Relaxed structures: I41/amd Sn(110) on P6/mmm LaZn5(10-10)

7 cells of Sn(110) on 4 of LaZn5(10-10), with [1-10] along [0001]; the film is strained by +1.4% and −2.9% in the plane and +0.6% along its normal. The learned potential PET-MAD placed the film on the substrate, for up to three pairs of terminations. DFT then relaxed up to 6 Å on each side of the interface, with the rest of the substrate held and the rest of the film rigid, and the same atoms of each slab alone.

The interface (La12Sn42Zn60), relaxed in r2SCAN+rVV10:
114
Lattice="-8.3659 0 0 -4.1829 -10.8196 0 0 0 38.4" pbc="T T F"
Zn -8.375 -5.418 6.792
Zn -4.192 -5.418 6.792
Zn -4.192 -0.008 6.792
Zn -0.009 -0.008 6.792
Zn -10.465 -9.537 7.56
Zn -6.282 -9.537 7.56
Zn -10.463 -6.702 7.565
Zn -6.28 -6.702 7.565
Zn -6.282 -4.128 7.56
Zn -2.099 -4.128 7.56
Zn -6.28 -1.292 7.565
Zn -2.097 -1.292 7.565
Zn -8.372 -8.121 7.895
Zn -4.189 -8.121 7.895
Zn -8.372 -2.711 7.895
Zn -4.189 -2.711 7.895
Zn -10.459 -8.117 9.738
Zn -6.276 -8.117 9.738
Zn -6.276 -2.708 9.738
Zn -2.093 -2.708 9.738
La -8.364 -5.411 9.774
La -4.181 -5.411 9.774
La -8.364 -0.002 9.774
La -4.181 -0.002 9.774
Zn -8.366 -8.117 11.307
Zn -4.183 -8.117 11.307
Zn -8.366 -2.708 11.307
Zn -4.183 -2.708 11.307
Zn -10.457 -9.467 12.049
Zn -6.274 -9.467 12.049
Zn -10.457 -6.762 12.049
Zn -6.274 -6.762 12.049
Zn -6.274 -4.057 12.049
Zn -2.091 -4.057 12.049
Zn -6.274 -1.353 12.049
Zn -2.091 -1.353 12.049
Zn -8.366 -5.41 12.829
Zn -4.183 -5.41 12.829
Zn -4.183 0 12.829
Zn 0 0 12.829
Zn -10.465 -10.818 14.394
La -8.372 -8.116 14.382
La -4.186 -8.114 14.383
Zn -6.279 -5.403 14.386
Zn -2.093 -5.413 14.394
La -8.37 -2.705 14.391
La -4.188 -2.705 14.387
Zn -2.091 -0.011 14.387
Zn -8.364 -5.413 15.986
Zn -4.195 -5.405 15.977
Zn -4.184 -0.004 15.97
Zn -0.013 -0.002 15.992
Zn -10.46 -9.496 16.703
Zn -6.289 -9.482 16.712
Zn -6.273 -6.751 16.71
Zn -10.47 -6.736 16.705
Zn -6.28 -4.067 16.716
Zn -2.1 -4.069 16.724
Zn -6.277 -1.345 16.725
Zn -2.103 -1.343 16.716
Zn -4.22 -8.153 17.492
Zn -8.344 -8.082 17.489
Zn -8.37 -2.7 17.514
Zn -4.193 -2.714 17.524
Zn -10.464 -8.111 18.828
Zn -6.286 -8.123 19.034
Zn -2.109 -2.779 18.957
Zn -6.272 -2.629 18.979
La -8.373 -10.768 19.112
La -4.205 -5.473 19.126
La -8.372 -5.391 19.138
La -0.019 -0.018 19.154
Sn -6.298 -9.621 21.449
Sn -10.497 -8.182 21.387
Sn -6.314 -6.677 21.443
Sn -6.312 -3.658 21.422
Sn -2.133 -1.838 21.414
Sn -6.247 -0.619 21.538
Sn -2.138 -4.898 21.551
Sn -8.392 -10.368 23.415
Sn -4.208 -8.913 23.428
Sn -8.45 -7.289 23.407
Sn -4.246 -5.828 23.401
Sn -4.24 -2.69 23.409
Sn -8.413 -1.179 23.437
Sn -8.407 -4.199 23.472
Sn -10.519 -9.667 25.593
Sn -6.327 -8.128 25.569
Sn -10.496 -6.59 25.593
Sn -6.321 -5.047 25.579
Sn -2.153 -3.48 25.601
Sn -6.313 -1.957 25.598
Sn -2.136 -0.4 25.578
Sn -4.254 -10.369 27.616
Sn -8.437 -8.823 27.616
Sn -4.254 -7.277 27.616
Sn -8.437 -5.732 27.616
Sn -4.254 -4.186 27.616
Sn -8.437 -2.64 27.616
Sn -4.254 -1.095 27.616
Sn -6.344 -9.605 29.756
Sn -10.527 -8.059 29.756
Sn -6.344 -6.514 29.756
Sn -2.161 -4.968 29.756
Sn -6.344 -3.423 29.756
Sn -2.161 -1.877 29.756
Sn -6.344 -0.331 29.756
Sn -8.435 -10.374 31.737
Sn -4.252 -8.828 31.737
Sn -8.435 -7.282 31.737
Sn -4.252 -5.737 31.737
Sn -8.435 -4.191 31.737
Sn -4.252 -2.646 31.737
Sn -8.435 -1.1 31.737

The strained slab of I41/amd Sn(110) alone (Sn42), relaxed in r2SCAN+rVV10:
42
Lattice="-8.3659 0 0 -4.1829 -10.8196 0 0 0 24" pbc="T T F"
Sn -6.115 -10.225 6.792
Sn -10.298 -8.679 6.794
Sn -6.115 -7.134 6.793
Sn -10.297 -5.588 6.793
Sn -6.115 -4.042 6.793
Sn -1.934 -2.497 6.793
Sn -6.115 -0.951 6.794
Sn -8.381 -10.309 8.73
Sn -4.199 -8.763 8.73
Sn -8.381 -7.217 8.731
Sn -4.198 -5.672 8.73
Sn -8.381 -4.126 8.73
Sn -4.199 -2.581 8.731
Sn -8.382 -1.035 8.73
Sn -10.469 -10.046 10.989
Sn -6.286 -8.501 10.989
Sn -10.469 -6.955 10.989
Sn -6.287 -5.409 10.989
Sn -2.103 -3.864 10.989
Sn -6.286 -2.318 10.989
Sn -2.103 -0.772 10.989
Sn -4.318 -10.377 13.024
Sn -8.501 -8.831 13.024
Sn -4.318 -7.285 13.024
Sn -8.501 -5.74 13.024
Sn -4.318 -4.194 13.024
Sn -8.501 -2.648 13.024
Sn -4.318 -1.103 13.024
Sn -6.408 -9.613 15.164
Sn -10.591 -8.068 15.164
Sn -6.408 -6.522 15.164
Sn -2.225 -4.976 15.164
Sn -6.408 -3.43 15.164
Sn -2.225 -1.885 15.164
Sn -6.408 -0.339 15.164
Sn -8.499 -10.382 17.144
Sn -4.316 -8.836 17.144
Sn -8.499 -7.29 17.144
Sn -4.316 -5.745 17.144
Sn -8.499 -4.199 17.144
Sn -4.316 -2.654 17.144
Sn -8.499 -1.108 17.144

The interface (La12Sn42Zn60), relaxed in r2SCAN+rVV10:
114
Lattice="-8.3659 0 0 -4.1829 -10.8196 0 0 0 38.4" pbc="T T F"
Zn -10.462 -9.543 7.014
Zn -6.279 -9.543 7.014
Zn -10.463 -6.693 7.018
Zn -6.28 -6.693 7.018
Zn -6.279 -4.133 7.014
Zn -2.096 -4.133 7.014
Zn -6.28 -1.283 7.018
Zn -2.097 -1.283 7.018
Zn -8.372 -8.12 7.367
Zn -4.189 -8.12 7.367
Zn -8.372 -2.71 7.367
Zn -4.189 -2.71 7.367
La -8.365 -5.413 9.027
La -4.182 -5.413 9.027
La -8.365 -0.003 9.027
La -4.182 -0.003 9.027
Zn -10.46 -8.117 9.189
Zn -6.277 -8.117 9.189
Zn -6.277 -2.708 9.189
Zn -2.094 -2.708 9.189
Zn -8.368 -8.118 10.655
Zn -4.185 -8.118 10.655
Zn -8.368 -2.708 10.655
Zn -4.185 -2.708 10.655
Zn -10.459 -9.479 11.429
Zn -6.276 -9.479 11.429
Zn -10.458 -6.749 11.422
Zn -6.275 -6.749 11.422
Zn -6.276 -4.069 11.429
Zn -2.093 -4.069 11.429
Zn -6.275 -1.339 11.422
Zn -2.092 -1.339 11.422
Zn -8.366 -5.41 12.169
Zn -4.183 -5.41 12.169
Zn -4.183 0 12.169
Zn 0 0 12.169
La -8.366 -8.115 13.73
La -4.183 -8.115 13.73
Zn -6.274 -5.41 13.73
Zn -2.091 -5.41 13.73
La -8.366 -2.705 13.73
La -4.183 -2.705 13.73
Zn -6.274 0 13.73
Zn -2.091 0 13.73
Zn -8.373 -10.816 15.264
Zn -8.37 -5.409 15.298
Zn -4.18 -5.41 15.317
Zn -8.361 -0.001 15.258
Zn -6.266 -9.484 16.049
Zn -10.459 -9.488 16.107
Zn -10.464 -6.721 16.129
Zn -6.277 -6.73 16.051
Zn -6.27 -4.088 16.121
Zn -2.094 -4.075 16.071
Zn -6.281 -1.326 16.095
Zn -2.102 -1.331 16.059
Zn -8.375 -8.082 16.8
Zn -4.177 -8.071 16.816
Zn -8.367 -2.722 16.801
Zn -4.191 -2.715 16.811
Zn -6.282 -8.107 18.276
Zn -2.099 -2.702 18.316
La -8.309 -10.798 18.383
Zn -10.451 -8.184 18.375
La -8.363 -5.396 18.45
Zn -6.281 -2.654 18.363
La -0.068 -0.009 18.375
La -4.192 -5.382 18.496
Zn -4.242 -8.137 19.844
Zn -8.289 -8.126 19.865
Zn -8.405 -2.676 19.883
Zn -4.168 -2.629 19.92
Sn -6.235 -0.337 20.908
Sn -6.245 -9.464 20.998
Sn -6.258 -6.459 20.956
Sn -2.12 -4.458 20.978
Sn -2.09 -1.422 21.042
Sn -10.466 -7.372 21.128
Sn -6.271 -3.591 21.142
Sn -8.499 -10.067 23.035
Sn -4.177 -5.473 23.143
Sn -8.22 -0.893 23.112
Sn -4.17 -8.631 23.209
Sn -8.487 -3.949 23.232
Sn -8.236 -6.99 23.256
Sn -4.135 -2.336 23.275
Sn -2.1 -0.062 25.198
Sn -10.433 -9.347 25.277
Sn -6.225 -7.827 25.311
Sn -10.449 -6.247 25.267
Sn -6.264 -4.716 25.278
Sn -2.092 -3.145 25.34
Sn -6.261 -1.624 25.301
Sn -4.169 -10.12 27.319
Sn -8.352 -8.575 27.319
Sn -4.169 -7.029 27.319
Sn -8.352 -5.483 27.319
Sn -4.169 -3.938 27.319
Sn -8.352 -2.392 27.319
Sn -4.169 -0.846 27.319
Sn -6.259 -9.357 29.459
Sn -10.442 -7.811 29.459
Sn -6.259 -6.265 29.459
Sn -2.076 -4.72 29.459
Sn -6.259 -3.174 29.459
Sn -2.076 -1.628 29.459
Sn -6.259 -0.083 29.459
Sn -8.35 -10.125 31.44
Sn -4.167 -8.58 31.44
Sn -8.35 -7.034 31.44
Sn -4.167 -5.488 31.44
Sn -8.35 -3.943 31.44
Sn -4.167 -2.397 31.44
Sn -8.35 -0.851 31.44

The interface (La12Sn42Zn60), relaxed in r2SCAN+rVV10:
114
Lattice="-8.3659 0 0 -4.1829 -10.8196 0 0 0 38.4" pbc="T T F"
La -8.368 -8.114 7.018
La -4.185 -8.114 7.018
La -8.368 -2.705 7.018
La -4.185 -2.705 7.018
Zn -6.278 -5.409 7.107
Zn -2.095 -5.409 7.107
Zn -6.278 0.001 7.107
Zn -2.095 0.001 7.107
Zn -8.37 -10.818 8.556
Zn -4.187 -10.818 8.556
Zn -8.37 -5.408 8.556
Zn -4.187 -5.408 8.556
Zn -10.461 -9.432 9.329
Zn -6.278 -9.432 9.329
Zn -10.46 -6.799 9.326
Zn -6.278 -6.799 9.326
Zn -6.278 -4.023 9.329
Zn -2.095 -4.023 9.329
Zn -6.278 -1.39 9.326
Zn -2.095 -1.39 9.326
Zn -8.369 -8.116 10.115
Zn -4.186 -8.116 10.115
Zn -8.369 -2.706 10.115
Zn -4.186 -2.706 10.115
La -8.364 -5.41 11.645
La -4.181 -5.41 11.645
La -8.364 0 11.645
La -4.181 0 11.645
Zn -10.46 -8.118 11.652
Zn -6.277 -8.118 11.652
Zn -6.277 -2.708 11.652
Zn -2.094 -2.708 11.652
Zn -8.366 -8.115 13.171
Zn -4.183 -8.115 13.171
Zn -8.366 -2.705 13.171
Zn -4.183 -2.705 13.171
Zn -10.457 -9.467 13.952
Zn -6.274 -9.467 13.952
Zn -10.457 -6.762 13.952
Zn -6.274 -6.762 13.952
Zn -6.274 -4.057 13.952
Zn -2.091 -4.057 13.952
Zn -6.274 -1.353 13.952
Zn -2.091 -1.353 13.952
Zn -8.368 -10.812 14.736
Zn -8.366 -5.415 14.725
Zn -4.185 -5.419 14.74
Zn -8.366 -0.005 14.731
Zn -10.465 -10.806 16.285
La -8.383 -8.11 16.299
La -4.182 -8.139 16.302
Zn -10.451 -5.45 16.27
Zn -6.289 -5.383 16.274
La -8.364 -2.71 16.293
La -4.191 -2.697 16.289
Zn -2.091 -0.012 16.283
Zn -8.374 -10.814 18.031
Zn -4.192 -5.409 17.96
Zn -8.376 -5.415 18.113
Zn -0.009 -0.019 18.098
Zn -6.274 -9.401 18.427
Zn -6.285 -6.819 18.401
Zn -2.095 -4.011 18.403
Zn -10.488 -9.406 18.546
Zn -10.471 -6.825 18.533
Zn -6.286 -3.998 18.488
Zn -6.243 -1.421 18.492
Zn -2.127 -1.434 18.453
Zn -8.306 -8.17 19.45
Zn -4.146 -2.823 19.449
Zn -8.411 -2.651 19.426
Zn -4.3 -8.025 19.469
Sn -2.224 -4.908 20.99
Sn -6.345 -0.183 21.01
Sn -6.364 -9.548 21.147
Sn -6.318 -6.327 21.069
Sn -10.486 -7.95 21.205
Sn -6.328 -3.275 21.199
Sn -2.093 -1.741 21.199
Sn -8.499 -10.225 23.144
Sn -4.252 -5.534 23.143
Sn -8.568 -4.013 23.098
Sn -4.332 -8.6 23.193
Sn -8.355 -7.1 23.198
Sn -4.236 -2.46 23.236
Sn -8.369 -0.845 23.174
Sn -6.38 -4.812 25.237
Sn -2.183 -0.175 25.243
Sn -10.539 -9.438 25.276
Sn -6.358 -7.914 25.345
Sn -10.537 -6.363 25.258
Sn -2.157 -3.267 25.323
Sn -6.366 -1.738 25.301
Sn -4.294 -10.14 27.317
Sn -8.476 -8.594 27.317
Sn -4.294 -7.048 27.317
Sn -8.476 -5.503 27.317
Sn -4.294 -3.957 27.317
Sn -8.476 -2.411 27.317
Sn -4.294 -0.866 27.317
Sn -6.384 -9.376 29.457
Sn -10.567 -7.83 29.457
Sn -6.384 -6.285 29.457
Sn -2.201 -4.739 29.457
Sn -6.384 -3.194 29.457
Sn -2.201 -1.648 29.457
Sn -6.384 -0.102 29.457
Sn -8.475 -10.145 31.438
Sn -4.292 -8.599 31.438
Sn -8.475 -7.053 31.438
Sn -4.292 -5.508 31.438
Sn -8.475 -3.962 31.438
Sn -4.292 -2.417 31.438
Sn -8.475 -0.871 31.438
